Relaxed structures from a DFT study of Al at the (11-21)[1-100] symmetric tilt grain boundary in hcp Ru

They can include metastable forms and reference structures, such as a clean host or a free molecule. Learned potentials proposed many of the starting structures, and made any amorphous part.

A slab (AlRu159, net moment 1.1 μB), relaxed in r2SCAN with the first 28 atoms held:
160
Lattice="9.3673 0 0 -4.6836 8.9433 0 0 0 37.85" pbc="T T F"
Ru 1.324 0.808 16.659
Ru 6.008 0.808 16.659
Ru -1.018 5.279 16.659
Ru 3.666 5.279 16.659
Ru -0.171 2.824 17.26
Ru 4.512 2.824 17.26
Ru -2.513 7.295 17.26
Ru 2.17 7.295 17.26
Ru 3.639 0.375 17.881
Ru 8.323 0.375 17.881
Ru 1.298 4.847 17.881
Ru 5.981 4.847 17.881
Ru 2.342 2.521 18.608
Ru 7.025 2.521 18.608
Ru 0 6.993 18.608
Ru 4.683 6.993 18.608
Ru 1.017 0.392 19.326
Ru 5.701 0.392 19.326
Ru -1.324 4.863 19.326
Ru 3.359 4.863 19.326
Ru 0.151 2.844 19.934
Ru 4.834 2.844 19.934
Ru -2.191 7.316 19.934
Ru 2.492 7.316 19.934
Ru 3.34 0.829 20.549
Ru 8.024 0.829 20.549
Ru 0.998 5.301 20.549
Ru 5.682 5.301 20.549
Al 1.329 4.026 6.523
Ru 6.054 4.052 6.479
Ru -0.973 8.516 6.495
Ru 3.73 8.536 6.487
Ru 2.148 1.611 7.04
Ru 6.827 1.6 7.04
Ru -0.188 6.107 7.05
Ru 4.495 6.121 7.061
Ru -0.998 3.658 7.643
Ru 3.758 3.682 7.617
Ru -3.292 8.137 7.624
Ru 1.374 8.128 7.606
Ru -0.181 1.212 8.247
Ru 4.501 1.206 8.221
Ru -2.52 5.693 8.221
Ru 2.173 5.721 8.248
Ru 6.023 3.257 8.894
Ru -0.993 7.727 8.924
Ru 3.696 7.744 8.928
Ru 1.341 3.236 8.968
Ru 2.138 0.816 9.537
Ru 6.819 0.818 9.541
Ru -0.196 5.283 9.543
Ru 4.489 5.298 9.543
Ru -0.98 2.842 10.192
Ru 3.704 2.852 10.184
Ru -3.318 7.309 10.2
Ru 1.362 7.319 10.206
Ru -0.198 0.408 10.847
Ru 4.485 0.396 10.836
Ru -2.541 4.877 10.84
Ru 2.144 4.887 10.837
Ru 1.368 2.438 11.491
Ru 6.047 2.435 11.503
Ru -0.978 6.899 11.495
Ru 3.705 6.91 11.501
Ru 2.15 -0.001 12.136
Ru 6.831 -0.001 12.133
Ru -0.194 4.467 12.128
Ru 4.488 4.465 12.126
Ru -0.984 2.032 12.771
Ru 3.705 2.031 12.765
Ru -3.324 6.501 12.767
Ru 1.362 6.502 12.768
Ru 2.147 4.062 13.415
Ru 6.829 4.063 13.413
Ru -0.197 8.533 13.41
Ru 4.49 8.535 13.413
Ru 1.363 1.623 14.061
Ru 6.047 1.619 14.063
Ru -0.978 6.091 14.065
Ru 3.706 6.091 14.065
Ru -0.199 3.65 14.713
Ru 4.485 3.651 14.714
Ru -2.542 8.124 14.713
Ru 2.143 8.123 14.717
Ru 3.701 1.2 15.352
Ru 8.385 1.2 15.353
Ru 1.358 5.67 15.354
Ru 6.043 5.668 15.355
Ru 2.176 3.227 15.992
Ru 6.862 3.226 15.996
Ru -0.165 7.698 15.995
Ru 4.519 7.699 15.997
Ru 2.49 3.248 21.212
Ru 7.174 3.248 21.212
Ru 0.148 7.72 21.212
Ru 4.832 7.72 21.213
Ru 5.645 1.222 21.85
Ru -1.381 5.693 21.85
Ru 3.304 5.693 21.85
Ru 0.961 1.222 21.85
Ru 0.177 3.672 22.487
Ru 4.861 3.672 22.487
Ru -2.165 8.143 22.487
Ru 2.519 8.143 22.487
Ru 3.298 1.64 23.141
Ru 7.982 1.64 23.141
Ru 0.957 6.112 23.141
Ru 5.64 6.112 23.141
Ru 2.517 4.081 23.789
Ru 7.201 4.081 23.789
Ru 0.175 8.552 23.789
Ru 4.859 8.552 23.789
Ru 0.957 2.053 24.435
Ru 5.641 2.053 24.435
Ru -1.385 6.524 24.435
Ru 3.299 6.524 24.435
Ru 2.515 0.02 25.076
Ru 7.198 0.02 25.076
Ru 0.173 4.492 25.076
Ru 4.856 4.492 25.076
Ru 3.3 2.456 25.716
Ru 7.983 2.456 25.716
Ru 0.958 6.927 25.716
Ru 5.642 6.927 25.716
Ru 0.176 0.423 26.352
Ru 4.86 0.423 26.352
Ru -2.165 4.895 26.352
Ru 2.518 4.895 26.352
Ru 0.956 2.869 27.009
Ru 5.639 2.869 27.009
Ru -1.386 7.34 27.009
Ru 3.298 7.34 27.009
Ru 2.519 0.831 27.65
Ru 7.203 0.831 27.65
Ru 0.178 5.302 27.65
Ru 4.861 5.302 27.65
Ru -1.39 3.28 28.303
Ru 3.294 3.28 28.303
Ru -3.732 7.751 28.303
Ru 0.952 7.751 28.303
Ru 0.162 1.251 28.927
Ru 4.846 1.251 28.927
Ru -2.179 5.722 28.927
Ru 2.504 5.722 28.927
Ru 0.976 3.681 29.626
Ru 5.66 3.681 29.626
Ru -1.366 8.153 29.626
Ru 3.318 8.153 29.626
Ru 2.541 1.669 30.234
Ru 7.225 1.669 30.234
Ru 0.2 6.141 30.234
Ru 4.883 6.141 30.234
Ru -1.375 4.093 30.792
Ru 3.309 4.093 30.792
Ru -3.717 8.565 30.792
Ru 0.967 8.565 30.792
Ru 0.183 2.039 31.358
Ru 4.867 2.039 31.358
Ru -2.159 6.51 31.358
Ru 2.525 6.51 31.358

A slab (AlRu160, net moment 1 μB), relaxed in r2SCAN with the first 28 atoms held:
161
Lattice="9.3673 0 0 -4.6836 8.9433 0 0 0 37.85" pbc="T T F"
Ru 1.324 0.808 16.659
Ru 6.008 0.808 16.659
Ru -1.018 5.279 16.659
Ru 3.666 5.279 16.659
Ru -0.171 2.824 17.26
Ru 4.512 2.824 17.26
Ru -2.513 7.295 17.26
Ru 2.17 7.295 17.26
Ru 3.639 0.375 17.881
Ru 8.323 0.375 17.881
Ru 1.298 4.847 17.881
Ru 5.981 4.847 17.881
Ru 2.342 2.521 18.608
Ru 7.025 2.521 18.608
Ru 0 6.993 18.608
Ru 4.683 6.993 18.608
Ru 1.017 0.392 19.326
Ru 5.701 0.392 19.326
Ru -1.324 4.863 19.326
Ru 3.359 4.863 19.326
Ru 0.151 2.844 19.934
Ru 4.834 2.844 19.934
Ru -2.191 7.316 19.934
Ru 2.492 7.316 19.934
Ru 3.34 0.829 20.549
Ru 8.024 0.829 20.549
Ru 0.998 5.301 20.549
Ru 5.682 5.301 20.549
Al -0.162 1.998 5.855
Ru 1.367 4.059 6.449
Ru 6.014 4.032 6.479
Ru -0.955 8.529 6.492
Ru 3.721 8.52 6.459
Ru 2.147 1.613 7.023
Ru 6.824 1.621 7.021
Ru -0.18 6.105 7.055
Ru 4.485 6.122 7.056
Ru -0.986 3.703 7.618
Ru 3.707 3.667 7.595
Ru -3.293 8.13 7.631
Ru 1.387 8.146 7.601
Ru 4.515 1.21 8.244
Ru -2.532 5.693 8.218
Ru 2.178 5.713 8.246
Ru -0.177 1.188 8.291
Ru 1.356 3.264 8.899
Ru 6.039 3.258 8.906
Ru -0.992 7.734 8.92
Ru 3.696 7.723 8.929
Ru 2.142 0.817 9.542
Ru 6.83 0.822 9.539
Ru 4.486 5.283 9.544
Ru -0.198 5.299 9.557
Ru -0.973 2.846 10.199
Ru 3.702 2.835 10.196
Ru -3.316 7.313 10.196
Ru 1.367 7.313 10.197
Ru 4.486 0.404 10.845
Ru -2.538 4.882 10.838
Ru 2.143 4.876 10.833
Ru -0.198 0.407 10.852
Ru 1.363 2.438 11.494
Ru 6.049 2.435 11.492
Ru -0.979 6.907 11.503
Ru 3.704 6.904 11.502
Ru -0.194 4.468 12.132
Ru 4.489 4.466 12.127
Ru -2.533 8.941 12.133
Ru 2.148 8.939 12.132
Ru -0.984 2.031 12.771
Ru 3.706 2.03 12.767
Ru -3.323 6.501 12.767
Ru 1.362 6.503 12.767
Ru 2.147 4.062 13.411
Ru 6.829 4.062 13.41
Ru -0.195 8.535 13.416
Ru 4.49 8.534 13.414
Ru 1.363 1.621 14.064
Ru 6.047 1.62 14.064
Ru -0.979 6.09 14.065
Ru 3.707 6.091 14.063
Ru 4.485 3.65 14.715
Ru -0.199 3.651 14.715
Ru -2.542 8.123 14.715
Ru 2.143 8.122 14.716
Ru 3.7 1.198 15.355
Ru 8.385 1.198 15.354
Ru 1.36 5.67 15.352
Ru 6.043 5.67 15.354
Ru 2.178 3.227 15.994
Ru 6.862 3.226 15.996
Ru -0.164 7.698 15.995
Ru 4.519 7.697 15.997
Ru 2.49 3.248 21.213
Ru 7.174 3.248 21.212
Ru 0.148 7.72 21.213
Ru 4.832 7.72 21.213
Ru 0.961 1.222 21.85
Ru -1.38 5.693 21.85
Ru 3.304 5.693 21.85
Ru 5.645 1.222 21.85
Ru 0.177 3.672 22.487
Ru 4.861 3.672 22.487
Ru -2.165 8.143 22.487
Ru 2.519 8.143 22.487
Ru 3.298 1.64 23.141
Ru 7.982 1.64 23.141
Ru 0.957 6.112 23.141
Ru 5.64 6.111 23.141
Ru 2.517 4.081 23.789
Ru 7.201 4.081 23.789
Ru 0.176 8.552 23.789
Ru 4.859 8.552 23.789
Ru 0.957 2.053 24.435
Ru 5.641 2.053 24.435
Ru -1.385 6.524 24.435
Ru 3.299 6.524 24.435
Ru 2.515 0.02 25.076
Ru 7.198 0.02 25.076
Ru 0.173 4.492 25.076
Ru 4.857 4.492 25.076
Ru 3.3 2.456 25.716
Ru 7.984 2.456 25.716
Ru 0.958 6.927 25.716
Ru 5.642 6.927 25.716
Ru 0.177 0.423 26.352
Ru 4.86 0.423 26.352
Ru -2.165 4.895 26.352
Ru 2.518 4.895 26.352
Ru 0.956 2.869 27.009
Ru 5.64 2.869 27.009
Ru -1.386 7.34 27.009
Ru 3.298 7.34 27.009
Ru 2.52 0.831 27.65
Ru 7.203 0.831 27.65
Ru 0.178 5.302 27.65
Ru 4.861 5.302 27.65
Ru -1.39 3.28 28.303
Ru 3.294 3.28 28.303
Ru -3.732 7.751 28.303
Ru 0.952 7.751 28.303
Ru 0.163 1.251 28.927
Ru 4.846 1.251 28.927
Ru -2.179 5.722 28.927
Ru 2.504 5.722 28.927
Ru 0.976 3.681 29.625
Ru 5.66 3.681 29.625
Ru -1.366 8.153 29.625
Ru 3.318 8.153 29.625
Ru 2.542 1.669 30.234
Ru 7.225 1.669 30.234
Ru 0.2 6.141 30.234
Ru 4.883 6.141 30.234
Ru -1.375 4.093 30.792
Ru 3.309 4.093 30.792
Ru -3.717 8.565 30.792
Ru 0.967 8.565 30.792
Ru 0.183 2.039 31.358
Ru 4.867 2.039 31.358
Ru -2.159 6.511 31.358
Ru 2.525 6.51 31.358
